Relaxed point defects in SnSiSe4 (I-4)

Each is one defect in a periodic cell, named by the atoms that it adds and removes. Nearby atoms may have rearranged, and its site needn't be the most stable one. Unless it was free, the lattice is the bulk crystal's, which may come from another functional.

One interstitial Sn atom (Se32Si8Sn9, charge +1, atomic moments summing to 0.7 μB), relaxed in r2SCAN:
49
Lattice="-12.076 0 0 0 -12.076 0 -6.038 -6.038 9.7291" pbc="T T T"
Sn -6.024 -6.035 0.121
Se -4.727 -10.367 1.038
Se -1.438 -7.835 1.134
Se -10.643 -10.457 1.163
Se -7.452 -1.676 1.177
Se -1.418 -1.71 1.224
Se -7.577 -7.702 1.327
Se -4.538 -4.271 1.346
Se -10.653 -4.437 1.444
Si -6.25 -9.27 2.3
Si -12.097 -9.183 2.353
Si -11.991 -2.882 2.447
Si -5.966 -2.817 2.469
Sn -2.922 -5.915 3.345
Se -10.521 -13.509 3.415
Se -13.466 -10.677 3.408
Se -7.597 -10.705 3.436
Se -4.612 -13.4 3.452
Se -10.825 -7.731 3.544
Se -7.269 -4.305 3.596
Se -5.013 -8.019 3.768
Se -13.171 -3.912 4.109
Sn -3.072 -9.373 4.812
Sn -9.11 -9.155 4.827
Sn -9.023 -15.004 4.867
Sn -15.248 -14.665 5.294
Se -4.511 -5.059 5.673
Se -13.735 -7.471 5.843
Se -7.637 -7.405 5.99
Se -10.477 -4.669 6.069
Se -7.585 -13.402 6.249
Se -10.533 -10.782 6.211
Se -13.397 -13.071 6.332
Se -4.442 -10.841 6.335
Si -15.192 -6.186 7.093
Si -9.052 -6.066 7.168
Si -9.036 -12.047 7.361
Si -14.928 -11.959 7.515
Se -13.863 -16.734 8.136
Se -7.68 -16.733 8.313
Se -10.432 -7.502 8.281
Se -16.402 -7.618 8.377
Se -16.287 -13.508 8.54
Se -7.664 -10.597 8.466
Se -10.314 -13.473 8.601
Se -13.761 -10.488 8.793
Sn -12.154 -6.054 9.491
Sn -6.021 -6.118 9.595
Sn -18.067 -12.073 9.727

Se in place of one Si atom (Se33Si7Sn8, charge +2), relaxed in r2SCAN:
48
Lattice="-12.076 0 0 0 -12.076 0 -6.038 -6.038 9.7291" pbc="T T T"
Sn -5.927 -6.002 0.234
Se -1.954 -7.707 0.743
Se -10.711 -10.394 1.14
Se -4.553 -10.463 1.245
Se -7.49 -1.672 1.194
Se -1.48 -1.73 1.201
Se -7.379 -7.779 1.351
Se -10.723 -4.524 1.411
Se -4.507 -4.27 1.418
Si -12.089 -2.986 2.408
Si -6.044 -2.909 2.424
Se -12.273 -9.176 2.456
Si -5.953 -9.165 2.478
Se -10.686 -13.599 3.441
Se -4.722 -13.48 3.51
Se -10.777 -7.741 3.53
Se -7.324 -10.616 3.586
Se -4.535 -7.775 3.595
Se -7.327 -4.393 3.575
Se -13.389 -4.348 3.694
Se -13.445 -11.104 4.258
Sn -3.118 -14.987 4.775
Sn -9.046 -9.203 4.841
Sn -9.081 -2.996 4.808
Sn -15.086 -9.212 5.072
Se -13.756 -13 5.942
Se -7.686 -7.358 5.96
Se -10.568 -4.695 6.028
Se -7.541 -13.473 6.122
Se -13.659 -7.328 6.101
Se -4.493 -4.579 6.149
Se -10.478 -10.878 6.183
Se -4.562 -10.583 6.531
Si -9.132 -6.062 7.162
Si -15.121 -5.983 7.234
Si -8.846 -12.016 7.251
Si -15.134 -11.914 7.539
Se -7.766 -16.705 8.282
Se -7.574 -10.469 8.27
Se -10.443 -7.498 8.332
Se -16.439 -7.455 8.372
Se -13.837 -16.619 8.451
Se -16.331 -13.509 8.618
Se -13.592 -10.601 8.582
Se -9.917 -13.423 8.817
Sn -6.13 -6.087 9.59
Sn -12.088 -6.024 9.639
Sn -6.155 -12.055 9.67

Se in place of one Si atom (Se33Si7Sn8, charge +1, atomic moments summing to 0.7 μB), loosely relaxed in r2SCAN:
48
Lattice="-12.076 0 0 0 -12.076 0 -6.038 -6.038 9.7291" pbc="T T T"
Sn -6.012 -6.007 0.08
Se -1.687 -7.657 0.96
Se -10.59 -10.484 1.202
Se -4.581 -10.425 1.264
Se -7.448 -7.745 1.304
Se -10.664 -4.397 1.326
Se -4.573 -4.325 1.346
Se -7.494 -1.679 1.252
Se -1.475 -1.704 1.257
Se -12.155 -9.123 2.426
Si -6.001 -9.09 2.437
Si -12.088 -3.003 2.431
Si -6.037 -2.963 2.441
Se -10.73 -13.625 3.54
Se -4.701 -13.579 3.569
Se -7.341 -10.544 3.583
Se -4.629 -7.679 3.575
Se -10.681 -7.615 3.556
Se -13.412 -4.42 3.62
Se -7.361 -4.409 3.598
Se -13.433 -10.788 3.96
Sn -9.072 -15.063 4.869
Sn -3.056 -15.054 4.855
Sn -9.009 -9.116 4.883
Sn -15.131 -9.146 4.969
Se -13.69 -13.31 6.106
Se -10.511 -10.767 6.138
Se -13.659 -7.386 6.122
Se -7.631 -7.319 6.061
Se -10.541 -4.694 6.106
Se -4.486 -4.685 6.127
Se -7.598 -13.414 6.163
Se -4.536 -10.739 6.301
Si -15.094 -6.02 7.246
Si -9.094 -6.033 7.25
Si -9.002 -12.024 7.287
Si -15.113 -12.047 7.39
Se -7.676 -10.512 8.325
Se -13.77 -16.659 8.416
Se -7.722 -16.676 8.375
Se -16.386 -7.48 8.436
Se -10.393 -7.487 8.417
Se -16.406 -13.511 8.546
Se -13.71 -10.618 8.477
Se -10.222 -13.445 8.616
Sn -6.089 -6.103 9.641
Sn -6.095 -12.007 9.67
Sn -12.083 -6.04 9.694

Se in place of one Sn atom (Se33Si8Sn7, charge +2), loosely relaxed in r2SCAN:
48
Lattice="-12.076 0 0 0 -12.076 0 -6.038 -6.038 9.7291" pbc="T T T"
Sn -6.025 -6.061 0.009
Sn -12.07 -6.034 0.038
Se -0.125 -0.046 0.018
Se -10.861 -10.517 1.21
Se -10.587 -4.294 1.238
Se -7.525 -1.649 1.209
Se -4.597 -10.375 1.257
Se -7.489 -7.715 1.308
Se -1.498 -7.699 1.325
Se -4.628 -4.323 1.254
Se -1.434 -1.569 1.378
Si -6.064 -9.08 2.419
Si -11.968 -2.969 2.43
Si -6.068 -2.969 2.372
Si -12.167 -9.044 2.464
Se -13.476 -4.351 3.425
Se -4.746 -13.532 3.453
Se -10.666 -7.665 3.463
Se -10.712 -13.603 3.631
Se -7.364 -10.546 3.576
Se -4.701 -7.638 3.57
Se -7.352 -4.424 3.572
Se -13.33 -10.537 3.714
Sn -3.048 -14.937 4.726
Sn -3.172 -9.248 4.79
Sn -8.981 -15.042 4.878
Sn -9.026 -9.095 4.87
Se -4.438 -4.67 5.944
Se -13.663 -13.415 6.135
Se -7.578 -7.367 6.13
Se -7.566 -13.402 6.225
Se -4.552 -10.868 6.179
Se -10.477 -10.746 6.172
Se -10.391 -4.616 6.273
Se -13.964 -7.752 6.629
Si -15.022 -5.695 7.227
Si -15.123 -12.15 7.338
Si -9.026 -12.057 7.349
Si -9.05 -6.132 7.306
Se -15.913 -7.573 8.108
Se -13.621 -16.464 8.352
Se -10.46 -7.526 8.397
Se -16.44 -13.581 8.527
Se -10.355 -13.52 8.477
Se -13.785 -10.701 8.461
Se -7.699 -10.606 8.497
Se -7.789 -16.769 8.622
Sn -12.077 -18.086 9.701

Se in place of one Sn atom (Se33Si8Sn7, charge +1, atomic moments summing to 0.7 μB), loosely relaxed in r2SCAN:
48
Lattice="-12.076 0 0 0 -12.076 0 -6.038 -6.038 9.7291" pbc="T T T"
Se -12.093 -12.074 0.114
Se -4.583 -4.369 1.241
Se -1.454 -1.812 1.226
Se -7.496 -1.701 1.227
Se -4.601 -10.396 1.275
Se -10.657 -10.29 1.257
Se -7.49 -7.712 1.27
Se -1.478 -7.675 1.304
Se -10.595 -4.393 1.285
Si -6.041 -9.043 2.414
Si -12.048 -3.075 2.426
Si -6.03 -3.023 2.368
Si -12.111 -8.996 2.457
Se -4.698 -13.63 3.494
Se -10.687 -7.601 3.545
Se -13.463 -4.472 3.537
Se -7.36 -4.461 3.535
Se -10.781 -13.671 3.601
Se -7.35 -10.495 3.591
Se -4.699 -7.595 3.552
Se -13.371 -10.462 3.651
Sn -9.008 -15.068 4.829
Sn -3.038 -15.047 4.821
Sn -9.05 -9.078 4.872
Sn -3.086 -9.074 4.872
Se -13.658 -13.394 6.11
Se -7.571 -13.417 6.137
Se -10.496 -10.777 6.128
Se -4.513 -10.784 6.127
Se -7.573 -7.408 6.15
Se -4.493 -4.682 6.072
Se -10.389 -4.639 6.274
Se -13.807 -7.502 6.373
Si -15.11 -12.082 7.28
Si -9.037 -12.093 7.282
Si -9.012 -6.114 7.325
Si -15.126 -5.912 7.303
Se -13.716 -16.591 8.399
Se -10.379 -13.534 8.424
Se -13.758 -10.637 8.407
Se -7.699 -10.639 8.415
Se -16.415 -13.533 8.459
Se -10.393 -7.502 8.47
Se -16.487 -7.32 8.529
Se -7.64 -16.775 8.55
Sn -12.096 -18.096 9.713
Sn -12.076 -12.086 9.691
Sn -6.034 -12.081 9.721

Si in place of one Se atom (Se31Si9Sn8, charge -2), loosely relaxed in r2SCAN:
48
Lattice="-12.076 0 0 0 -12.076 0 -6.038 -6.038 9.7291" pbc="T T T"
Sn -6.105 -0.048 0.048
Sn -5.938 -6.047 0.075
Sn -12.051 -5.987 0.162
Se -1.571 -1.827 0.693
Se -4.641 -10.428 1.316
Se -1.343 -7.855 1.304
Se -7.455 -7.712 1.338
Se -4.482 -4.317 1.272
Se -10.639 -4.189 1.405
Se -7.472 -1.758 1.404
Si -10.52 -10.952 1.543
Si -12.137 -2.568 2.16
Si -12.031 -9.321 2.466
Si -6.056 -9.09 2.492
Si -5.953 -3.079 2.519
Se -10.967 -12.85 3.027
Se -4.616 -13.565 3.5
Se -10.794 -7.763 3.63
Se -4.745 -7.634 3.639
Se -13.14 -4.024 3.633
Se -13.521 -10.575 3.699
Se -7.355 -10.547 3.662
Se -7.066 -4.529 3.779
Sn -9.264 -3.078 4.452
Sn -15.043 -14.931 4.874
Sn -9.094 -9.135 4.934
Sn -15.107 -9.037 4.934
Se -13.619 -7.263 6.03
Se -10.604 -4.862 6.026
Se -7.686 -13.59 6.082
Se -4.386 -4.6 6.097
Se -10.486 -10.849 6.237
Se -7.695 -7.48 6.244
Se -13.622 -13.351 6.296
Se -4.441 -10.712 6.313
Si -9.196 -6.059 7.241
Si -15.085 -6.015 7.242
Si -8.998 -12.261 7.274
Si -15.037 -12.001 7.449
Se -16.552 -7.452 8.156
Se -7.832 -16.635 8.254
Se -13.81 -16.689 8.505
Se -10.397 -13.613 8.497
Se -7.745 -10.771 8.477
Se -10.463 -7.511 8.506
Se -16.333 -13.44 8.644
Se -13.659 -10.577 8.565
Sn -6.116 -5.938 9.565

Si in place of one Se atom (Se31Si9Sn8, charge -1, atomic moments summing to 0.7 μB), relaxed in r2SCAN:
48
Lattice="-12.076 0 0 0 -12.076 0 -6.038 -6.038 9.7291" pbc="T T T"
Sn -5.939 -6.039 0.052
Sn -12.017 -6.081 0.152
Se -1.692 -1.83 0.745
Se -4.49 -4.283 1.23
Se -4.624 -10.397 1.293
Se -1.231 -8.024 1.262
Se -7.438 -7.691 1.34
Se -10.69 -4.178 1.326
Se -7.468 -1.702 1.326
Si -10.485 -11.22 1.738
Si -12.291 -2.739 2.158
Si -5.948 -3.009 2.443
Si -11.941 -9.418 2.543
Si -6.022 -9.055 2.489
Se -11.198 -13.049 3.229
Se -4.629 -13.545 3.505
Se -10.749 -7.787 3.627
Se -4.714 -7.593 3.628
Se -7.165 -4.457 3.643
Se -13.271 -4.188 3.619
Se -13.525 -10.574 3.735
Se -7.31 -10.52 3.665
Sn -9.128 -2.917 4.536
Sn -15.094 -14.969 4.877
Sn -9.022 -9.102 4.953
Sn -15.116 -9.013 4.952
Se -10.52 -4.734 5.929
Se -7.605 -13.499 6.102
Se -13.648 -7.255 6.093
Se -4.458 -4.617 6.097
Se -10.445 -10.819 6.228
Se -7.647 -7.413 6.243
Se -13.62 -13.395 6.254
Se -4.434 -10.727 6.295
Si -9.129 -5.952 7.202
Si -8.987 -12.215 7.308
Si -15.148 -6.008 7.266
Si -15.017 -12.023 7.408
Se -16.584 -7.473 8.19
Se -7.765 -16.593 8.304
Se -10.509 -7.381 8.365
Se -13.913 -16.631 8.521
Se -10.358 -13.601 8.505
Se -7.689 -10.783 8.517
Se -13.645 -10.585 8.512
Se -16.293 -13.473 8.611
Sn -6.132 -6.007 9.649
Sn -12.164 -18.063 9.727

Si in place of one Se atom (Se31Si9Sn8, charge -3, atomic moments summing to 0.7 μB), loosely relaxed in r2SCAN:
48
Lattice="-12.076 0 0 0 -12.076 0 -6.038 -6.038 9.7291" pbc="T T T"
Sn -5.92 -6.062 0.043
Sn -6.084 -12.11 0.072
Sn -12.062 -6 0.392
Se -1.55 -1.836 0.685
Se -1.462 -8.15 1.193
Se -4.603 -10.393 1.311
Se -7.435 -7.71 1.331
Se -4.489 -4.318 1.254
Se -10.444 -3.913 1.404
Se -7.475 -1.766 1.39
Si -10.555 -10.992 1.614
Si -12.069 -2.521 2.146
Si -12.132 -9.407 2.468
Si -6.028 -9.07 2.495
Si -5.962 -3.094 2.514
Se -11.149 -12.76 3.182
Se -4.596 -13.583 3.468
Se -10.861 -7.778 3.537
Se -7.351 -10.529 3.633
Se -13.087 -4.028 3.571
Se -4.745 -7.625 3.68
Se -7.064 -4.522 3.797
Se -13.503 -10.644 3.867
Sn -9.253 -3.01 4.442
Sn -15 -14.954 4.821
Sn -9.139 -9.117 4.867
Sn -15.111 -9.048 4.975
Se -10.612 -4.863 5.988
Se -7.64 -13.56 6.103
Se -13.605 -7.267 6.062
Se -4.349 -4.6 6.063
Se -10.47 -10.85 6.197
Se -7.727 -7.481 6.19
Se -13.632 -13.363 6.264
Se -4.456 -10.708 6.363
Si -9.217 -6.064 7.209
Si -15.067 -6.001 7.249
Si -8.935 -12.197 7.276
Si -15.081 -12.07 7.467
Se -16.574 -7.417 8.125
Se -7.838 -16.648 8.212
Se -10.373 -13.588 8.439
Se -13.825 -16.68 8.547
Se -7.704 -10.756 8.491
Se -13.665 -10.628 8.537
Se -10.465 -7.512 8.501
Se -16.371 -13.466 8.655
Sn -6.132 -18.005 9.574

Sn in place of one Se atom (Se31Si8Sn9, charge -2), loosely relaxed in r2SCAN:
48
Lattice="-12.076 0 0 0 -12.076 0 -6.038 -6.038 9.7291" pbc="T T T"
Sn -6.085 -12.064 0.072
Sn -12.087 -5.984 0.09
Se -1.655 -1.956 0.669
Se -4.414 -4.283 1.083
Se -4.609 -10.376 1.339
Se -1.322 -7.825 1.326
Se -7.419 -7.685 1.309
Se -10.702 -4.24 1.424
Se -7.399 -1.791 1.359
Sn -10.274 -11.233 1.817
Si -12.316 -2.747 2.227
Si -5.848 -3.124 2.448
Si -11.978 -9.21 2.536
Si -5.995 -8.992 2.505
Se -11.427 -13.125 3.429
Se -4.577 -13.59 3.488
Se -4.667 -7.523 3.612
Se -13.367 -4.27 3.588
Se -13.509 -10.432 3.738
Se -10.748 -7.615 3.656
Se -6.901 -4.596 3.708
Se -7.227 -10.428 3.768
Sn -9.148 -3.106 4.241
Sn -15.084 -15.005 4.901
Sn -9.058 -9.024 4.939
Sn -15.151 -8.985 4.994
Se -7.693 -13.576 5.951
Se -10.554 -4.649 6.012
Se -13.63 -7.256 6.103
Se -10.462 -10.79 6.158
Se -7.694 -7.328 6.228
Se -4.439 -4.607 6.21
Se -13.632 -13.413 6.28
Se -4.471 -10.767 6.256
Si -8.984 -12.259 7.166
Si -9.206 -5.909 7.232
Si -15.116 -6.03 7.309
Si -15.064 -12.054 7.403
Se -16.54 -7.521 8.19
Se -7.786 -16.63 8.358
Se -10.387 -13.592 8.405
Se -7.734 -10.76 8.352
Se -10.483 -7.408 8.436
Se -13.715 -10.601 8.517
Se -13.872 -16.668 8.583
Se -16.371 -13.465 8.612
Sn -6.143 -6.07 9.643
Sn -11.963 -12.064 9.725

Sn in place of one Se atom (Se31Si8Sn9, charge -3, atomic moments summing to 0.7 μB), relaxed in r2SCAN:
48
Lattice="-12.076 0 0 0 -12.076 0 -6.038 -6.038 9.7291" pbc="T T T"
Sn -6.06 -12.027 0.08
Sn -12.121 -6.005 0.477
Se -1.503 -1.996 0.749
Se -4.459 -4.273 1.057
Se -1.43 -8.247 1.181
Se -4.542 -10.321 1.29
Se -7.391 -7.677 1.276
Se -7.449 -1.754 1.309
Se -10.263 -3.856 1.729
Sn -10.295 -11.269 1.916
Si -12.109 -2.702 2.323
Si -5.915 -3.106 2.386
Si -5.951 -8.971 2.465
Si -12.1 -9.355 2.567
Se -4.575 -13.621 3.411
Se -10.819 -7.666 3.541
Se -13.309 -4.267 3.539
Se -11.43 -13.061 3.64
Se -4.657 -7.541 3.648
Se -7.249 -10.398 3.674
Se -6.998 -4.538 3.681
Se -13.503 -10.553 3.956
Sn -9.168 -2.986 4.275
Sn -15.067 -15.027 4.834
Sn -9.092 -9.001 4.87
Sn -15.169 -9.031 5.053
Se -7.658 -13.476 5.932
Se -10.548 -4.688 5.911
Se -10.477 -10.772 6.082
Se -13.62 -7.281 6.134
Se -4.427 -4.641 6.107
Se -7.68 -7.355 6.165
Se -13.714 -13.416 6.259
Se -4.558 -10.748 6.325
Si -8.968 -12.156 7.161
Si -9.162 -5.912 7.156
Si -15.106 -6.013 7.282
Si -15.202 -12.14 7.442
Se -16.573 -7.475 8.144
Se -7.752 -16.629 8.271
Se -10.427 -13.566 8.276
Se -7.723 -10.812 8.41
Se -10.441 -7.353 8.413
Se -13.77 -10.674 8.467
Se -13.89 -16.66 8.585
Se -16.489 -13.502 8.638
Sn -11.97 -12.069 9.651
Sn -6.126 -6.042 9.654

Sn in place of one Si atom (Se32Si7Sn9, charge -2), loosely relaxed in r2SCAN:
48
Lattice="-12.076 0 0 0 -12.076 0 -6.038 -6.038 9.7291" pbc="T T T"
Sn -6.037 -12.083 0.052
Sn -0.059 -5.974 0.078
Se -10.594 -10.511 1.042
Se -7.378 -7.781 1.166
Se -4.724 -4.351 1.19
Se -1.328 -1.693 1.17
Se -4.535 -10.447 1.323
Se -1.688 -7.53 1.254
Se -7.545 -1.651 1.325
Se -10.592 -4.377 1.364
Si -5.912 -8.998 2.431
Si -6.148 -3.067 2.445
Sn -12.248 -9.178 2.47
Si -11.973 -2.926 2.455
Se -4.688 -13.689 3.44
Se -7.345 -10.435 3.491
Se -10.598 -7.543 3.527
Se -13.381 -4.372 3.523
Se -10.685 -13.6 3.639
Se -4.597 -7.631 3.608
Se -7.408 -4.432 3.7
Se -13.607 -10.679 3.908
Sn -8.996 -9.009 4.818
Sn -3.052 -3.02 4.804
Sn -9.06 -15.035 5.206
Sn -15.17 -9.075 5.362
Se -13.327 -7.091 6.032
Se -7.327 -13.126 6.135
Se -4.864 -11.1 6.13
Se -10.405 -10.707 6.102
Se -10.721 -4.919 6.11
Se -4.388 -4.753 6.106
Se -13.803 -13.458 6.225
Se -7.637 -7.355 6.186
Si -14.888 -6.006 7.204
Si -15.35 -12.166 7.317
Si -8.89 -11.953 7.273
Si -9.181 -6.078 7.292
Se -16.311 -7.563 8.151
Se -7.738 -16.695 8.325
Se -10.334 -13.457 8.252
Se -13.888 -10.643 8.26
Se -13.816 -16.649 8.605
Se -7.779 -10.489 8.608
Se -10.332 -7.527 8.618
Se -16.429 -13.568 8.743
Sn -12.116 -12.063 9.542
Sn -5.956 -6.126 9.476

Sn in place of one Si atom (Se32Si7Sn9, charge -1, atomic moments summing to 0.7 μB), loosely relaxed in r2SCAN:
48
Lattice="-12.076 0 0 0 -12.076 0 -6.038 -6.038 9.7291" pbc="T T T"
Sn -0.056 -6.003 0.007
Se -10.504 -10.569 1.172
Se -7.476 -7.76 1.229
Se -1.643 -7.563 1.228
Se -4.644 -4.372 1.237
Se -7.496 -1.685 1.25
Se -1.393 -1.668 1.213
Se -4.581 -10.405 1.292
Se -10.64 -4.348 1.297
Si -5.983 -9.004 2.429
Si -12.053 -2.973 2.427
Si -6.063 -3.027 2.401
Sn -12.169 -9.144 2.475
Se -4.691 -13.652 3.492
Se -10.732 -13.616 3.593
Se -7.346 -10.458 3.555
Se -4.652 -7.606 3.557
Se -10.575 -7.502 3.597
Se -13.395 -4.409 3.569
Se -7.363 -4.442 3.613
Se -13.618 -10.666 3.804
Sn -3.05 -3.013 4.841
Sn -9.056 -15.065 4.901
Sn -8.99 -9.007 4.866
Sn -15.195 -9.073 5.193
Se -13.458 -7.14 6.046
Se -7.59 -13.365 6.15
Se -10.476 -10.688 6.113
Se -4.436 -4.716 6.133
Se -4.717 -11.082 6.157
Se -7.568 -7.348 6.19
Se -10.504 -4.696 6.174
Se -13.734 -13.51 6.263
Si -14.955 -5.992 7.23
Si -15.256 -12.185 7.344
Si -9.048 -12.025 7.28
Si -9.04 -6.017 7.312
Se -16.313 -7.523 8.285
Se -7.651 -16.675 8.424
Se -10.427 -13.469 8.379
Se -13.858 -10.662 8.361
Se -7.755 -10.568 8.448
Se -13.768 -16.606 8.509
Se -10.346 -7.456 8.499
Se -16.438 -13.599 8.686
Sn -18.011 -6.118 9.6
Sn -12.079 -18.085 9.721
Sn -12.147 -12.063 9.672
